Relaxed surfaces of Ca2NiTeO6 (P21/c)

Miller indices refer to the conventional cell with roughly a = 5.5 Å, b = 5.6 Å, c = 9.5 Å, beta = 124.8°. A slab's termination, or an adsorbate's site, needn't be the most stable one. Unless it was free, the lattice is the bulk crystal's, which may come from another functional.

A (011) slab with OH added as an adsorbate (16 Ca, 1 H, 8 Ni, 49 O and 8 Te atoms, net moment 1 μB), relaxed in r2SCAN with the first 42 atoms held:
82
Lattice="10.8279 0 0 -5.3525 9.4921 0 0 0 24.0307" pbc="T T F"
Ni -2.53 4.59 6.8
Ni 0.339 0.037 6.912
O -3.837 8.094 6.899
O 0.816 1.765 7.106
O -1.505 3.133 7.157
Ca 0.346 6.737 7.179
O 1.805 8.603 7.196
O 5.861 1.701 7.4
O 6.59 4.439 7.481
O 0.933 4.498 7.458
O -1.951 6.216 7.46
Ca 5.377 6.333 7.514
Ca 3.131 1.477 7.641
O 3.938 3.6 7.575
O 3.194 6.342 7.617
Ca 8.019 1.279 7.714
O -1.181 8.763 7.673
O 4.449 8.76 7.911
Te 0.066 3.113 8.342
Te -2.625 7.822 8.407
Te 5.489 3.136 8.518
Te 2.813 7.887 8.606
Ca 2.695 4.777 9.233
O 6.757 6.863 9.265
O 1.212 7.013 9.259
O -3.185 9.445 9.315
O -0.944 1.838 9.426
O 1.591 2.746 9.499
O 7.083 2.791 9.61
Ca 8.068 4.871 9.646
O 2.382 9.476 9.616
O 4.443 1.902 9.656
O -0.553 4.441 9.656
O 5.073 4.605 9.721
Ca 0.06 9.258 9.793
O -1.537 7.257 9.899
O 3.884 7.302 10.103
Ca 5.401 9.277 10.053
Ni 2.715 1.469 10.701
Ni 0.053 6.202 10.671
Ni 8.177 1.512 10.835
Ni 5.486 6.271 10.864
O 1.669 5.173 11.406
Ca 0.132 3.199 11.486
O 7.107 5.286 11.648
Ca 5.447 3.189 11.736
O 0.458 7.864 11.816
O 3.818 0.189 11.91
O 6.448 1.072 11.859
Ca -2.511 7.596 11.891
O 6.103 8.031 11.888
O 9.316 0.239 12.026
O 3.114 2.985 11.972
O 1.013 1.16 12.146
O 8.696 3.027 12.114
O 4.337 5.452 12.269
O -1.201 5.6 12.311
Ca 2.827 7.728 12.286
Te 2.723 4.615 12.926
Te 0.052 9.349 13.01
Te 8.177 4.599 13.1
Te 5.478 9.362 13.188
O 0.968 3.906 13.597
O 6.684 3.696 13.787
Ca 7.747 1.545 13.914
Ca 2.89 1.723 13.949
O 2.335 6.177 13.882
O 1.605 8.895 13.952
O 5.061 1.306 14.122
Ca 0.157 6.151 14.061
O 4.589 7.993 14.076
O -1.049 8.056 14.063
O -3.244 6.139 14.205
Ca 5.222 5.727 14.34
O 10.035 1.27 14.402
O 3.709 3.922 14.355
O -3.791 9.27 14.373
O -1.468 4.066 14.567
Ni -0.038 2.893 14.739
Ni -2.755 7.83 14.73
O 1.318 2.168 15.671
H 1.035 1.259 15.848

A (011) slab with OH added as an adsorbate (16 Ca, 1 H, 8 Ni, 49 O and 8 Te atoms, net moment 1 μB), relaxed in r2SCAN with the first 42 atoms held:
82
Lattice="10.8279 0 0 -5.3525 9.4921 0 0 0 24.0307" pbc="T T F"
Ni -2.53 4.59 6.8
Ni 0.339 0.037 6.912
O -3.837 8.094 6.899
O 0.816 1.765 7.106
O -1.505 3.133 7.157
Ca 0.346 6.737 7.179
O 1.805 8.603 7.196
O 5.861 1.701 7.4
O 6.59 4.439 7.481
O 0.933 4.498 7.458
O -1.951 6.216 7.46
Ca 5.377 6.333 7.514
Ca 3.131 1.477 7.641
O 3.938 3.6 7.575
O 3.194 6.342 7.617
Ca 8.019 1.279 7.714
O -1.181 8.763 7.673
O 4.449 8.76 7.911
Te 0.066 3.113 8.342
Te -2.625 7.822 8.407
Te 5.489 3.136 8.518
Te 2.813 7.887 8.606
Ca 2.695 4.777 9.233
O 6.757 6.863 9.265
O 1.212 7.013 9.259
O -3.185 9.445 9.315
O -0.944 1.838 9.426
O 1.591 2.746 9.499
O 7.083 2.791 9.61
Ca 8.068 4.871 9.646
O 2.382 9.476 9.616
O 4.443 1.902 9.656
O -0.553 4.441 9.656
O 5.073 4.605 9.721
Ca 0.06 9.258 9.793
O -1.537 7.257 9.899
O 3.884 7.302 10.103
Ca 5.401 9.277 10.053
Ni 2.715 1.469 10.701
Ni 0.053 6.202 10.671
Ni 8.177 1.512 10.835
Ni 5.486 6.271 10.864
O 1.688 5.201 11.45
Ca 0.181 3.229 11.488
O 7.075 5.146 11.616
Ca 5.48 3.219 11.768
O 3.796 0.199 11.887
O 6.443 1.05 11.91
O 3.169 3.017 11.932
Ca -2.535 7.596 11.916
O 0.406 7.843 11.867
O 6.075 8.032 11.873
O 9.272 0.237 12.05
O 0.998 1.145 12.096
O 8.765 2.974 12.216
O -1.178 5.551 12.212
O 4.358 5.503 12.321
Ca 2.818 7.692 12.306
Te 2.763 4.617 12.957
Te -0.021 9.348 13.029
Te 8.208 4.606 13.083
Te 5.467 9.367 13.171
O 1.145 3.68 13.637
Ca 7.77 1.447 13.895
Ca 2.843 1.751 13.851
O 6.786 3.681 13.874
O 2.326 6.148 13.938
O -3.279 6.279 13.866
Ca 0.143 6.227 13.986
O -1.251 8.044 14.043
O 1.485 8.824 14.016
O 4.988 1.298 14.137
O 4.56 8.028 14.077
O -3.708 9.305 14.289
O -0.695 1.232 14.436
O 3.776 3.904 14.361
Ca 5.278 5.796 14.468
Ni -0.261 2.978 14.628
O -1.418 4.422 14.609
Ni -2.913 7.773 14.856
O 6.593 7.317 16
H 5.971 8.059 16.005

A (011) slab with OH added as an adsorbate (16 Ca, 1 H, 8 Ni, 49 O and 8 Te atoms, net moment 1 μB), relaxed in r2SCAN with the first 42 atoms held:
82
Lattice="10.8279 0 0 -5.3525 9.4921 0 0 0 24.0307" pbc="T T F"
Ni -2.53 4.59 6.8
Ni 0.339 0.037 6.912
O -3.837 8.094 6.899
O 0.816 1.765 7.106
O -1.505 3.133 7.157
Ca 0.346 6.737 7.179
O 1.805 8.603 7.196
O 5.861 1.701 7.4
O 6.59 4.439 7.481
O 0.933 4.498 7.458
O -1.951 6.216 7.46
Ca 5.377 6.333 7.514
Ca 3.131 1.477 7.641
O 3.938 3.6 7.575
O 3.194 6.342 7.617
Ca 8.019 1.279 7.714
O -1.181 8.763 7.673
O 4.449 8.76 7.911
Te 0.066 3.113 8.342
Te -2.625 7.822 8.407
Te 5.489 3.136 8.518
Te 2.813 7.887 8.606
Ca 2.695 4.777 9.233
O 6.757 6.863 9.265
O 1.212 7.013 9.259
O -3.185 9.445 9.315
O -0.944 1.838 9.426
O 1.591 2.746 9.499
O 7.083 2.791 9.61
Ca 8.068 4.871 9.646
O 2.382 9.476 9.616
O 4.443 1.902 9.656
O -0.553 4.441 9.656
O 5.073 4.605 9.721
Ca 0.06 9.258 9.793
O -1.537 7.257 9.899
O 3.884 7.302 10.103
Ca 5.401 9.277 10.053
Ni 2.715 1.469 10.701
Ni 0.053 6.202 10.671
Ni 8.177 1.512 10.835
Ni 5.486 6.271 10.864
Ca 0.136 3.145 11.495
O 1.588 5.143 11.496
O 7.025 5.161 11.616
Ca 5.459 3.213 11.757
O 6.09 7.985 11.843
O 3.873 0.209 11.92
O 6.478 1.1 11.858
Ca -2.523 7.679 11.877
O 0.502 7.86 11.862
O 9.366 0.259 12.025
O 1.081 1.08 11.986
O 3.128 2.996 11.95
O -1.286 5.682 12.189
O 8.736 3.041 12.295
O 4.28 5.453 12.289
Ca 2.893 7.725 12.341
Te 2.685 4.569 12.973
Te 0.11 9.386 13.018
Te 8.151 4.7 13.097
Te -5.271 9.349 13.132
O 1.015 3.599 13.676
Ca 2.881 1.702 13.856
O 6.725 3.787 13.901
Ca 0.183 6.218 13.887
O 2.356 6.129 13.957
O -3.352 6.312 14.004
O 1.661 8.94 13.968
O 5.087 1.358 14.105
Ca 7.712 1.62 14.103
O 4.651 8.028 14.081
O -0.971 8.117 14.123
O -3.677 9.276 14.258
O -0.485 1.27 14.354
O 3.7 3.861 14.378
Ca 5.18 5.745 14.355
O -1.352 4.594 14.558
Ni -0.484 3.011 14.716
Ni -2.665 7.843 14.754
O 9.042 2.552 15.931
H 9.398 1.733 16.303

A (011) slab (16 Ca, 8 Ni, 48 O and 8 Te atoms), relaxed in r2SCAN with the first 42 atoms held:
80
Lattice="10.8279 0 0 -5.3525 9.4921 0 0 0 24.0307" pbc="T T F"
Ni -2.53 4.59 6.8
Ni 0.339 0.037 6.912
O -3.837 8.094 6.899
O 0.816 1.765 7.106
O -1.505 3.133 7.157
Ca 0.346 6.737 7.179
O 1.805 8.603 7.196
O 5.861 1.701 7.4
O 6.59 4.439 7.481
O 0.933 4.498 7.458
O -1.951 6.216 7.46
Ca 5.377 6.333 7.514
Ca 3.131 1.477 7.641
O 3.938 3.6 7.575
O 3.194 6.342 7.617
Ca 8.019 1.279 7.714
O -1.181 8.763 7.673
O 4.449 8.76 7.911
Te 0.066 3.113 8.342
Te -2.625 7.822 8.407
Te 5.489 3.136 8.518
Te 2.813 7.887 8.606
Ca 2.695 4.777 9.233
O 6.757 6.863 9.265
O 1.212 7.013 9.259
O -3.185 9.445 9.315
O -0.944 1.838 9.426
O 1.591 2.746 9.499
O 7.083 2.791 9.61
Ca 8.068 4.871 9.646
O 2.382 9.476 9.616
O 4.443 1.902 9.656
O -0.553 4.441 9.656
O 5.073 4.605 9.721
Ca 0.06 9.258 9.793
O -1.537 7.257 9.899
O 3.884 7.302 10.103
Ca 5.401 9.277 10.053
Ni 2.715 1.469 10.701
Ni 0.053 6.202 10.671
Ni 8.177 1.512 10.835
Ni 5.486 6.271 10.864
O 1.656 5.17 11.432
Ca 0.138 3.196 11.483
O 7.076 5.214 11.634
Ca 5.478 3.215 11.743
O 0.467 7.869 11.811
O 3.809 0.19 11.924
O 6.448 1.08 11.88
O 3.157 2.997 11.921
Ca -2.529 7.601 11.89
O 6.092 8.032 11.879
O 9.3 0.234 12.037
O 1.007 1.143 12.11
O 8.724 3.026 12.22
O 4.327 5.459 12.277
O -1.218 5.609 12.269
Ca 2.844 7.696 12.303
Te 2.726 4.586 12.93
Te 0.05 9.336 13.017
Te 8.163 4.65 13.127
Te 5.474 9.359 13.193
O 1.089 3.714 13.624
Ca 2.871 1.701 13.821
Ca 7.761 1.502 13.893
O 6.719 3.709 13.861
O 2.344 6.131 13.918
Ca 0.16 6.137 14.022
O 1.601 8.873 13.96
O 5.029 1.277 14.137
O -3.338 6.256 14.073
O -1.051 8.031 14.051
O 4.606 7.973 14.077
O 3.733 3.87 14.34
O 10.077 1.215 14.43
Ca 5.193 5.735 14.356
O -3.783 9.339 14.378
Ni -0.275 2.943 14.624
O -1.453 4.379 14.636
Ni -2.758 7.882 14.735

A (011) slab (16 Ca, 8 Ni, 48 O and 8 Te atoms), relaxed in HSE06+D4 with the first 42 atoms held:
80
Lattice="10.8279 0 0 -5.3525 9.4921 0 0 0 24.0307" pbc="T T F"
Ni -2.53 4.59 6.8
Ni 0.339 0.037 6.912
O -3.837 8.094 6.899
O 0.816 1.765 7.106
O -1.505 3.133 7.157
Ca 0.346 6.737 7.179
O 1.805 8.603 7.196
O 5.861 1.701 7.4
O 6.59 4.439 7.481
O 0.933 4.498 7.458
O -1.951 6.216 7.46
Ca 5.377 6.333 7.514
Ca 3.131 1.477 7.641
O 3.938 3.6 7.575
O 3.194 6.342 7.617
Ca 8.019 1.279 7.714
O -1.181 8.763 7.673
O 4.449 8.76 7.911
Te 0.066 3.113 8.342
Te -2.625 7.822 8.407
Te 5.489 3.136 8.518
Te 2.813 7.887 8.606
Ca 2.695 4.777 9.233
O 6.757 6.863 9.265
O 1.212 7.013 9.259
O -3.185 9.445 9.315
O -0.944 1.838 9.426
O 1.591 2.746 9.499
O 7.083 2.791 9.61
Ca 8.068 4.871 9.646
O 2.382 9.476 9.616
O 4.443 1.902 9.656
O -0.553 4.441 9.656
O 5.073 4.605 9.721
Ca 0.06 9.258 9.793
O -1.537 7.257 9.899
O 3.884 7.302 10.103
Ca 5.401 9.277 10.053
Ni 2.715 1.469 10.701
Ni 0.053 6.202 10.671
Ni 8.177 1.512 10.835
Ni 5.486 6.271 10.864
O 1.651 5.142 11.419
Ca 0.141 3.185 11.461
O 7.08 5.206 11.627
Ca 5.476 3.213 11.725
O 0.467 7.884 11.81
O 3.821 0.182 11.915
O 6.437 1.082 11.881
O 3.169 3.005 11.919
Ca -2.535 7.613 11.863
O 6.1 8.046 11.873
O 9.315 0.225 12.019
O 0.994 1.139 12.087
O 8.734 3.046 12.214
O 4.305 5.462 12.261
O -1.24 5.624 12.262
Ca 2.842 7.712 12.302
Te 2.72 4.586 12.905
Te 0.046 9.341 13.002
Te 8.164 4.657 13.107
Te 5.477 9.368 13.17
O 1.113 3.683 13.591
Ca 2.877 1.715 13.804
O 6.733 3.711 13.834
Ca 7.753 1.507 13.875
O 2.312 6.125 13.871
O 1.595 8.895 13.938
Ca 0.148 6.154 13.984
O -3.335 6.25 14.043
O -1.044 8.046 14.034
O 5.013 1.267 14.122
O 4.626 7.98 14.051
O 3.721 3.896 14.321
Ca 5.199 5.737 14.308
O -3.783 9.351 14.332
O 10.073 1.218 14.381
Ni -0.276 2.956 14.582
O -1.458 4.39 14.603
Ni -2.76 7.886 14.701

A (011) slab with OH added as an adsorbate (16 Ca, 1 H, 8 Ni, 49 O and 8 Te atoms, net moment 1 μB), relaxed in HSE06+D4 with the first 42 atoms held:
82
Lattice="10.8279 0 0 -5.3525 9.4921 0 0 0 24.0307" pbc="T T F"
Ni -2.53 4.59 6.8
Ni 0.339 0.037 6.912
O -3.837 8.094 6.899
O 0.816 1.765 7.106
O -1.505 3.133 7.157
Ca 0.346 6.737 7.179
O 1.805 8.603 7.196
O 5.861 1.701 7.4
O 6.59 4.439 7.481
O 0.933 4.498 7.458
O -1.951 6.216 7.46
Ca 5.377 6.333 7.514
Ca 3.131 1.477 7.641
O 3.938 3.6 7.575
O 3.194 6.342 7.617
Ca 8.019 1.279 7.714
O -1.181 8.763 7.673
O 4.449 8.76 7.911
Te 0.066 3.113 8.342
Te -2.625 7.822 8.407
Te 5.489 3.136 8.518
Te 2.813 7.887 8.606
Ca 2.695 4.777 9.233
O 6.757 6.863 9.265
O 1.212 7.013 9.259
O -3.185 9.445 9.315
O -0.944 1.838 9.426
O 1.591 2.746 9.499
O 7.083 2.791 9.61
Ca 8.068 4.871 9.646
O 2.382 9.476 9.616
O 4.443 1.902 9.656
O -0.553 4.441 9.656
O 5.073 4.605 9.721
Ca 0.06 9.258 9.793
O -1.537 7.257 9.899
O 3.884 7.302 10.103
Ca 5.401 9.277 10.053
Ni 2.715 1.469 10.701
Ni 0.053 6.202 10.671
Ni 8.177 1.512 10.835
Ni 5.486 6.271 10.864
O 1.683 5.168 11.433
Ca 0.179 3.217 11.466
O 7.082 5.139 11.609
Ca 5.48 3.223 11.749
O 3.807 0.192 11.872
O 6.43 1.054 11.91
O 3.186 3.023 11.93
Ca -2.54 7.608 11.89
O 0.403 7.86 11.865
O 6.08 8.045 11.868
O 9.279 0.227 12.034
O 0.978 1.137 12.072
O 8.772 2.994 12.21
O -1.195 5.566 12.204
O 4.331 5.507 12.31
Ca 2.816 7.699 12.309
Te 2.751 4.61 12.933
Te -0.026 9.356 13.009
Te 8.211 4.615 13.064
Te 5.464 9.375 13.147
O 1.172 3.631 13.596
Ca 2.846 1.758 13.833
O -3.269 6.279 13.849
Ca 7.763 1.451 13.875
O 6.801 3.69 13.851
O 2.278 6.134 13.89
Ca 0.117 6.256 13.961
O -1.264 8.064 14.015
O 1.471 8.841 13.997
O 4.97 1.286 14.121
O 4.576 8.034 14.054
O 3.757 3.928 14.346
O -3.717 9.316 14.256
O 10.126 1.233 14.388
Ca 5.281 5.782 14.427
Ni -0.259 2.989 14.588
O -1.419 4.433 14.573
Ni -2.919 7.787 14.812
O 6.597 7.346 15.95
H 5.953 8.066 15.916

A (011) slab with H added as an adsorbate (16 Ca, 1 H, 8 Ni, 48 O and 8 Te atoms, net moment 0.8 μB), relaxed in RPBE with the first 48 atoms held:
81
Lattice="11.0705 0 0 -5.47 9.714 0 0 0 24.2416" pbc="T T F"
Ni -2.628 4.696 6.907
O -3.899 8.334 6.891
Ni 0.364 0.045 6.964
O 0.796 1.812 7.077
O -1.556 3.224 7.164
Ca 0.342 6.887 7.222
O 1.905 8.731 7.188
O 6.039 1.748 7.423
O 6.658 4.539 7.416
O -1.991 6.388 7.384
Ca 5.563 6.538 7.449
O 0.951 4.591 7.487
O 4.006 3.604 7.601
Ca 8.208 1.286 7.704
Ca 3.153 1.488 7.726
O 3.372 6.473 7.718
O -1.197 8.958 7.725
O 4.586 8.961 7.972
Te 0.054 3.183 8.385
Te -2.668 7.985 8.449
Te 5.606 3.198 8.55
Te 2.907 8.059 8.67
Ca 2.757 4.838 9.247
O 6.931 6.953 9.276
O 1.255 7.162 9.308
O -3.249 9.614 9.419
O -0.969 1.875 9.488
O 1.634 2.779 9.544
O 7.87 0.011 9.635
O 4.551 1.896 9.717
O 7.237 2.898 9.686
O -0.557 4.529 9.749
O 5.134 4.666 9.821
Ca -2.79 4.971 9.802
Ca 0.064 9.46 9.9
O -1.562 7.373 9.972
Ca 5.531 9.52 10.153
O 3.969 7.554 10.256
Ni 2.822 1.512 10.837
Ni 0.112 6.354 10.794
Ni 8.318 1.536 10.911
Ni 5.56 6.409 10.953
O 1.702 5.208 11.49
Ca 0.139 3.243 11.594
Ca 5.606 3.303 11.848
O 7.232 5.389 11.776
O 0.537 8.097 11.924
O 6.229 8.233 11.996
O 6.605 1.15 12.028
Ca -2.599 7.801 11.95
O 3.292 3.028 12.125
O 3.927 0.152 12.16
O 9.546 0.238 12.185
O 1.088 1.193 12.165
O 8.919 3.17 12.341
Ca 2.886 7.873 12.4
O 4.419 5.582 12.465
O -1.247 5.841 12.482
Te 2.743 4.682 13.091
Te 0.13 9.546 13.235
Te 8.347 4.815 13.308
Te -5.375 9.655 13.303
O 1.072 3.792 13.749
Ca 7.981 1.626 13.997
O 6.866 3.82 14.027
O 2.306 6.288 14.029
Ca 3.019 1.732 14.056
O 1.797 9.174 14.11
Ca 0.119 6.167 14.345
O -3.442 6.418 14.295
O 4.709 8.076 14.335
O 5.212 1.301 14.364
Ca 5.386 5.663 14.548
O -0.827 8.236 14.458
O -3.802 9.485 14.509
O 10.375 1.213 14.636
O 3.745 3.994 14.584
Ni -0.377 3.032 14.791
Ni -2.645 8.05 14.822
O -1.53 4.505 14.898
H 4.107 8.503 14.973

A (011) slab with H added as an adsorbate (16 Ca, 1 H, 8 Ni, 48 O and 8 Te atoms, net moment 0.6 μB), relaxed in RPBE with the first 48 atoms held:
81
Lattice="11.0705 0 0 -5.47 9.714 0 0 0 24.2416" pbc="T T F"
Ni -2.628 4.696 6.907
O -3.899 8.334 6.891
Ni 0.364 0.045 6.964
O 0.796 1.812 7.077
O -1.556 3.224 7.164
Ca 0.342 6.887 7.222
O 1.905 8.731 7.188
O 6.039 1.748 7.423
O 6.658 4.539 7.416
O -1.991 6.388 7.384
Ca 5.563 6.538 7.449
O 0.951 4.591 7.487
O 4.006 3.604 7.601
Ca 8.208 1.286 7.704
Ca 3.153 1.488 7.726
O 3.372 6.473 7.718
O -1.197 8.958 7.725
O 4.586 8.961 7.972
Te 0.054 3.183 8.385
Te -2.668 7.985 8.449
Te 5.606 3.198 8.55
Te 2.907 8.059 8.67
Ca 2.757 4.838 9.247
O 6.931 6.953 9.276
O 1.255 7.162 9.308
O -3.249 9.614 9.419
O -0.969 1.875 9.488
O 1.634 2.779 9.544
O 7.87 0.011 9.635
O 4.551 1.896 9.717
O 7.237 2.898 9.686
O -0.557 4.529 9.749
O 5.134 4.666 9.821
Ca -2.79 4.971 9.802
Ca 0.064 9.46 9.9
O -1.562 7.373 9.972
Ca 5.531 9.52 10.153
O 3.969 7.554 10.256
Ni 2.822 1.512 10.837
Ni 0.112 6.354 10.794
Ni 8.318 1.536 10.911
Ni 5.56 6.409 10.953
O 1.702 5.208 11.49
Ca 0.139 3.243 11.594
Ca 5.606 3.303 11.848
O 7.232 5.389 11.776
O 0.537 8.097 11.924
O 6.229 8.233 11.996
Ca -2.662 7.716 11.941
O 3.854 0.105 12.093
O 6.576 1.085 12.142
O 3.281 3.026 12.141
O 9.488 0.241 12.205
O 1.015 1.177 12.292
O 8.88 3.117 12.275
O 4.392 5.623 12.442
O -1.238 5.743 12.442
Ca 2.968 7.852 12.417
Te 2.751 4.714 13.1
Te -0.02 9.512 13.188
Te 8.335 4.753 13.288
Te 5.601 9.552 13.391
O 1.097 3.803 13.791
Ca 8.053 1.652 13.997
O 6.83 3.788 13.98
O 2.229 6.319 14.024
Ca 2.879 1.762 14.062
O 4.707 8.1 14.235
O 1.791 9.178 14.195
Ca 0.042 5.998 14.34
O -3.332 6.367 14.315
O 5.056 1.166 14.413
O -0.817 8.114 14.382
Ca 5.392 5.866 14.505
O 3.772 4.064 14.58
O -3.866 9.521 14.597
O 10.253 1.123 14.721
Ni -0.265 2.866 14.77
O -1.545 4.283 14.819
Ni -2.678 8.104 14.805
H 1.686 8.616 14.979

A (011) slab (16 Ca, 8 Ni, 48 O and 8 Te atoms), relaxed in RPBE with the first 48 atoms held:
80
Lattice="11.0705 0 0 -5.47 9.714 0 0 0 24.2416" pbc="T T F"
Ni -2.628 4.696 6.907
O -3.899 8.334 6.891
Ni 0.364 0.045 6.964
O 0.796 1.812 7.077
O -1.556 3.224 7.164
Ca 0.342 6.887 7.222
O 1.905 8.731 7.188
O 6.039 1.748 7.423
O 6.658 4.539 7.416
O -1.991 6.388 7.384
Ca 5.563 6.538 7.449
O 0.951 4.591 7.487
O 4.006 3.604 7.601
Ca 8.208 1.286 7.704
Ca 3.153 1.488 7.726
O 3.372 6.473 7.718
O -1.197 8.958 7.725
O 4.586 8.961 7.972
Te 0.054 3.183 8.385
Te -2.668 7.985 8.449
Te 5.606 3.198 8.55
Te 2.907 8.059 8.67
Ca 2.757 4.838 9.247
O 6.931 6.953 9.276
O 1.255 7.162 9.308
O -3.249 9.614 9.419
O -0.969 1.875 9.488
O 1.634 2.779 9.544
O 7.87 0.011 9.635
O 4.551 1.896 9.717
O 7.237 2.898 9.686
O -0.557 4.529 9.749
O 5.134 4.666 9.821
Ca -2.79 4.971 9.802
Ca 0.064 9.46 9.9
O -1.562 7.373 9.972
Ca 5.531 9.52 10.153
O 3.969 7.554 10.256
Ni 2.822 1.512 10.837
Ni 0.112 6.354 10.794
Ni 8.318 1.536 10.911
Ni 5.56 6.409 10.953
O 1.702 5.208 11.49
Ca 0.139 3.243 11.594
Ca 5.606 3.303 11.848
O 7.232 5.389 11.776
O 0.537 8.097 11.924
O 6.229 8.233 11.996
Ca -2.612 7.79 11.946
O 6.59 1.153 12.029
O 3.903 0.149 12.064
O 3.27 3.037 12.111
O 9.508 0.269 12.203
O 1.039 1.174 12.26
O 8.92 3.15 12.329
O 4.416 5.601 12.438
O -1.262 5.812 12.473
Ca 2.915 7.925 12.499
Te 2.763 4.704 13.077
Te 0.067 9.565 13.197
Te 8.338 4.778 13.299
Te 5.617 9.578 13.362
O 1.082 3.803 13.773
Ca 7.988 1.562 14.024
Ca 2.935 1.762 14.043
O 6.868 3.804 14.022
O 2.301 6.29 14.029
O 1.669 9.158 14.144
O 5.106 1.302 14.323
Ca 0.11 6.224 14.298
O -0.981 8.225 14.341
O 4.718 8.172 14.261
O -3.411 6.376 14.36
Ca 5.326 5.879 14.526
O 3.765 4.03 14.558
O -3.843 9.536 14.582
O 10.346 1.236 14.671
Ni -0.296 3.004 14.784
Ni -2.767 8.065 14.84
O -1.503 4.429 14.858

A (011) slab (16 Ca, 8 Ni, 48 O and 8 Te atoms), relaxed in r2SCAN+U:
80
Lattice="10.838 0 0 -5.3608 9.5054 0 0 0 24.0445" pbc="T T F"
Ni 2.902 4.571 8.116
O 1.598 8.148 8.142
Ni 5.773 0.057 8.246
O 6.256 1.792 8.354
O 3.93 3.102 8.379
Ca 5.746 6.749 8.433
O -3.603 8.585 8.433
O 0.448 1.702 8.665
O 6.335 4.516 8.727
O 3.431 6.251 8.675
Ca -0.014 6.355 8.712
O -1.47 3.601 8.838
O 1.178 4.444 8.751
Ca 2.606 1.26 8.941
Ca 8.57 1.477 8.888
O -2.19 6.338 8.887
O 4.245 8.776 8.947
O -0.97 8.76 9.171
Te 5.481 3.112 9.596
Te 2.786 7.84 9.661
Te 0.078 3.138 9.786
Te -2.605 7.883 9.859
Ca 8.123 4.777 10.487
O 1.325 6.887 10.497
O 6.631 7.011 10.504
O 2.233 9.46 10.574
O 4.477 1.82 10.658
O 6.997 2.763 10.768
O -3.042 9.485 10.844
O -0.973 1.906 10.915
O 1.668 2.797 10.873
O 4.828 4.428 10.904
Ca 2.627 4.891 10.906
O -0.333 4.594 11
Ca 5.481 9.276 11.037
O 3.861 7.234 11.143
Ca -0.02 9.28 11.317
O -1.552 7.322 11.376
Ni 5.475 6.198 11.933
Ni 8.129 1.478 11.967
Ni 2.76 1.503 12.091
Ni 0.057 6.292 12.127
Ca 5.55 3.206 12.737
O 7.078 5.157 12.679
O 1.675 5.258 12.909
Ca 0.055 3.219 13.005
O 5.867 7.905 13.04
O 1.024 1.083 13.145
Ca 2.905 7.596 13.143
O 9.216 0.189 13.188
O 8.579 3.005 13.207
O 0.702 8.057 13.153
O 3.893 0.213 13.277
O 6.41 1.159 13.391
O 3.297 3.026 13.484
O -1.105 5.479 13.551
O 4.212 5.598 13.563
Ca -2.597 7.707 13.571
Te 8.135 4.601 14.196
Te 5.451 9.348 14.266
Te 2.747 4.648 14.392
Te 0.044 9.375 14.456
O 6.508 3.708 14.887
Ca 8.286 1.722 15.111
O 1.282 3.72 15.104
Ca 2.3 1.515 15.176
O -3.13 6.144 15.166
O -3.839 8.886 15.215
O -0.807 7.968 15.324
O 4.352 8.034 15.291
O -0.396 1.272 15.397
Ca 5.536 6.12 15.366
O 2.105 6.238 15.381
O -1.702 3.904 15.623
Ca -0.209 5.733 15.619
O 4.62 1.188 15.694
O 1.59 9.393 15.68
Ni 5.117 2.919 15.811
O 3.93 4.332 15.916
Ni 2.627 7.925 15.927

A (011) slab with OH added as an adsorbate (16 Ca, 1 H, 8 Ni, 49 O and 8 Te atoms, net moment 0.1 μB), relaxed in r2SCAN+U with the first 22 atoms held:
82
Lattice="10.838 0 0 -5.3608 9.5054 0 0 0 24.0445" pbc="T T F"
Ni 2.879 4.599 6.77
Ni 5.748 0.021 6.891
O 1.57 8.076 6.898
O 6.235 1.763 7.118
O 3.899 3.128 7.17
Ca 5.76 6.745 7.187
O -3.624 8.614 7.197
O 0.447 1.713 7.386
O 1.174 4.444 7.489
O 6.337 4.502 7.457
O 3.468 6.218 7.485
Ca -0.049 6.326 7.548
Ca 8.546 1.48 7.641
O -1.485 3.602 7.575
O -2.234 6.354 7.616
Ca 2.598 1.279 7.73
O 4.224 8.775 7.67
O -0.989 8.788 7.92
Te 5.475 3.111 8.341
Te 2.784 7.829 8.406
Te 0.069 3.138 8.513
Te -2.614 7.899 8.606
Ca 8.098 4.783 9.223
O 6.628 7.006 9.246
O 1.33 6.877 9.254
O 2.217 9.468 9.274
O 4.475 1.824 9.434
O 7.008 2.75 9.491
O -0.969 1.904 9.631
O 1.668 2.798 9.595
Ca 2.66 4.895 9.633
O -3.059 9.492 9.598
O 4.857 4.429 9.663
O -0.35 4.604 9.721
Ca 5.449 9.257 9.754
O 3.844 7.275 9.931
O -1.552 7.308 10.096
Ca 0.001 9.271 10.06
Ni 8.153 1.477 10.683
Ni 5.474 6.223 10.726
Ni 2.8 1.511 10.818
Ni 0.069 6.267 10.873
O 7.058 5.1 11.414
Ca 5.556 3.148 11.48
O 1.7 5.206 11.628
Ca 0.115 3.234 11.744
O 5.983 7.967 11.707
O 9.316 0.231 11.814
O 1.118 1.138 11.882
O 8.652 3.012 11.939
O 0.656 7.981 11.855
O 6.462 1.066 12.042
Ca 2.893 7.654 12.024
O 3.918 0.21 12.054
O 3.348 3.037 12.219
O -1.165 5.515 12.313
O 4.289 5.63 12.386
Ca -2.555 7.677 12.363
Te 8.092 4.572 12.934
Te 5.517 9.367 12.943
Te 2.797 4.668 13.136
Te 0.107 9.308 13.192
O 6.635 3.451 13.601
Ca 8.283 1.605 13.752
O 1.327 3.726 13.839
Ca 2.427 1.512 13.885
O -3.268 6.057 13.941
O 4.355 8.152 13.869
O -0.334 1.342 14.032
O 2.142 6.287 14.005
O -3.804 8.915 13.953
O -0.803 7.943 14.082
O 1.741 9.179 14.225
Ca -0.116 5.747 14.31
O 4.761 1.159 14.425
O -1.674 3.917 14.365
Ca 5.398 6.272 14.486
Ni 5.193 2.923 14.657
O 3.943 4.283 14.678
Ni 2.835 7.799 15.043
O 4.005 6.929 16.266
H 3.579 6.201 16.725
